Relaxed structures from a DFT study of Rh on Si's site in Si (Fd-3m)

They can include metastable forms, forms that only their symmetry keeps from distorting, and reference structures, such as a clean host or a free molecule. Many lattices were held, and may come from another functional. Learned potentials proposed many of the starting structures, and made any amorphous part.

A supercell with the defect (1 Rh and 215 Si atoms, net moment 1 μB), relaxed in HSE06:
216
Lattice="16.3327 0 0 0 0 16.3327 0 -16.3327 0" pbc="T T T"
Si 0.679 -15.653 0.679
Si 6.125 -15.655 0.678
Si 11.571 -15.66 0.676
Si 3.402 -12.931 0.676
Si 8.847 -12.935 0.68
Si 14.292 -12.945 0.668
Si 0.677 -10.208 0.678
Si 6.123 -10.21 0.681
Si 11.568 -10.215 0.682
Si 3.398 -7.485 0.681
Si 8.843 -7.49 0.684
Si 14.286 -7.489 0.684
Si 0.673 -4.762 0.676
Si 6.118 -4.765 0.682
Si 11.561 -4.772 0.693
Si 3.388 -2.041 0.668
Si 8.844 -2.047 0.683
Si 14.287 -2.045 0.682
Si 4.766 -14.291 2.037
Si 10.211 -14.294 2.039
Si 15.652 -14.293 2.04
Si 2.042 -11.567 2.037
Si 7.487 -11.57 2.041
Si 12.931 -11.578 2.037
Si 10.208 -8.85 2.044
Si 4.762 -8.846 2.041
Si 15.652 -8.845 2.04
Si 2.039 -6.122 2.04
Si 7.483 -6.125 2.044
Si 12.928 -6.129 2.048
Si 4.755 -3.402 2.037
Si 10.204 -3.404 2.048
Si 15.65 -3.403 2.043
Si 2.04 -0.681 2.04
Si 7.488 -0.681 2.04
Si 12.93 -0.683 2.043
Si 3.405 -15.652 3.397
Si 8.85 -15.655 3.402
Si 14.291 -15.653 3.403
Si 0.681 -12.927 3.397
Si 6.126 -12.931 3.402
Si 11.57 -12.934 3.403
Si 3.402 -10.207 3.402
Si 8.847 -10.21 3.405
Si 14.29 -10.205 3.399
Si 0.678 -7.483 3.402
Si 6.123 -7.486 3.405
Si 11.567 -7.488 3.41
Si 3.399 -4.762 3.403
Si 8.845 -4.765 3.41
Si 14.29 -4.764 3.406
Si 0.68 -2.042 3.403
Si 6.128 -2.042 3.399
Si 11.569 -2.043 3.406
Si 2.045 -14.288 4.758
Si 7.49 -14.291 4.762
Si 12.932 -14.292 4.765
Si 4.765 -11.567 4.762
Si 10.211 -11.57 4.764
Si 15.655 -11.56 4.755
Si 2.042 -8.842 4.762
Si 7.487 -8.846 4.765
Si 12.931 -8.843 4.773
Si 4.763 -6.122 4.764
Si 10.209 -6.124 4.772
Si 15.652 -6.122 4.767
Si 2.041 -3.4 4.766
Si 7.49 -3.401 4.773
Si 12.932 -3.401 4.768
Si 4.772 -0.678 4.755
Si 10.211 -0.68 4.767
Si 15.653 -0.679 4.764
Si 6.13 -15.652 6.122
Si 11.573 -15.655 6.13
Si 0.685 -15.648 6.118
Si 3.405 -12.928 6.123
Si 8.85 -12.93 6.125
Si 14.293 -12.918 6.112
Si 0.681 -10.203 6.122
Si 6.126 -10.207 6.126
Si 11.57 -10.208 6.129
Si 3.402 -7.482 6.125
Si 8.847 -7.485 6.129
Si 14.292 -7.473 6.139
Si 0.677 -4.759 6.13
Si 6.124 -4.763 6.129
Si 11.573 -4.76 6.134
Si 3.414 -2.039 6.113
Si 8.86 -2.041 6.139
Si 14.293 -2.039 6.128
Si 4.77 -14.288 7.483
Si 10.211 -14.293 7.487
Si 15.661 -14.27 7.465
Si 2.045 -11.562 7.483
Si 7.49 -11.567 7.485
Si 12.933 -11.571 7.487
Si 4.766 -8.842 7.485
Si 10.211 -8.844 7.489
Si 15.652 -8.845 7.488
Si 2.04 -6.122 7.487
Si 7.488 -6.122 7.49
Si 12.932 -6.103 7.511
Si 4.761 -3.4 7.487
Si 10.23 -3.401 7.511
Si 15.654 -3.393 7.494
Si 2.061 -0.671 7.466
Si 7.488 -0.68 7.488
Si 12.939 -0.679 7.494
Si 8.849 -15.653 8.848
Si 3.409 -15.647 8.842
Si 14.301 -15.627 8.822
Si 0.685 -12.923 8.842
Si 6.13 -12.927 8.847
Si 3.406 -10.203 8.847
Si 8.849 -10.207 8.85
Si 14.291 -10.208 8.848
Si 0.68 -7.484 8.848
Si 6.125 -7.483 8.85
Si 0.704 -2.031 8.823
Si 6.125 -2.042 8.848
Si 11.573 -12.936 8.85
Si 11.57 -7.481 8.854
Si 3.397 -4.759 8.85
Si 8.852 -4.762 8.854
Si 14.298 -4.728 8.889
Si 11.606 -2.035 8.889
Si 15.712 -0.618 10.144
Si 2.061 -14.271 10.199
Si 7.487 -14.293 10.208
Si 12.939 -14.299 10.207
Si 4.772 -11.561 10.205
Si 10.211 -11.572 10.208
Si 15.654 -11.569 10.207
Si 2.04 -8.845 10.208
Si 7.488 -8.845 10.209
Si 12.93 -8.848 10.211
Si 4.76 -6.122 10.208
Si 10.205 -6.128 10.213
Si 15.65 -6.126 10.21
Si 2.033 -3.393 10.207
Si 7.485 -3.403 10.211
Si 4.763 -0.679 10.207
Si 10.207 -0.683 10.21
Si 12.961 -3.373 10.326
Rh 14.363 -1.972 11.501
Si 6.125 -15.653 11.569
Si 11.605 -15.695 11.562
Si 0.703 -15.629 11.558
Si 3.415 -12.918 11.567
Si 8.86 -12.945 11.568
Si 14.293 -12.933 11.567
Si 0.68 -10.208 11.569
Si 6.128 -10.205 11.569
Si 11.569 -10.211 11.571
Si 3.388 -7.473 11.568
Si 8.845 -7.488 11.575
Si 14.287 -7.486 11.573
Si 6.122 -4.764 11.571
Si 11.56 -4.773 11.591
Si 0.638 -4.728 11.563
Si 3.4 -2.04 11.567
Si 8.847 -2.045 11.573
Si 4.761 -14.292 12.927
Si 10.23 -14.316 12.929
Si 15.654 -14.3 12.921
Si 2.041 -11.571 12.927
Si 7.49 -11.578 12.929
Si 12.932 -11.573 12.928
Si 10.204 -8.853 12.932
Si 4.755 -8.842 12.929
Si 15.649 -8.849 12.93
Si 2.017 -6.103 12.929
Si 7.48 -6.129 12.932
Si 12.919 -6.139 12.941
Si 4.76 -3.401 12.928
Si 10.195 -3.414 12.941
Si 15.533 -3.376 12.904
Si 12.959 -0.798 12.902
Si 2.033 -0.679 12.921
Si 7.484 -0.683 12.93
Si 3.397 -15.656 14.287
Si 8.851 -15.659 14.289
Si 14.298 -15.694 14.255
Si 0.677 -12.935 14.287
Si 6.124 -12.934 14.29
Si 11.573 -12.939 14.287
Si 3.398 -10.208 14.29
Si 8.845 -10.215 14.293
Si 14.29 -10.211 14.291
Si 0.674 -7.482 14.29
Si 6.118 -7.487 14.293
Si 11.561 -7.498 14.299
Si 3.394 -4.76 14.287
Si 8.835 -4.771 14.299
Si 14.269 -4.776 14.303
Si 11.559 -2.064 14.302
Si 0.638 -2.035 14.255
Si 6.122 -2.043 14.291
Si 2.04 -14.293 15.648
Si 7.488 -14.295 15.649
Si 12.931 -14.316 15.63
Si 4.764 -11.569 15.649
Si 15.652 -11.573 15.649
Si 2.038 -8.845 15.649
Si 2.017 -3.401 15.631
Si 4.76 -0.681 15.649
Si 10.209 -11.577 15.651
Si 12.928 -8.854 15.656
Si 7.483 -8.85 15.652
Si 4.756 -6.124 15.651
Si 10.203 -6.129 15.656
Si 15.648 -6.13 15.657
Si 7.479 -3.405 15.656
Si 12.919 -3.414 15.667
Si 10.204 -0.685 15.656
Si 15.65 -0.683 15.653
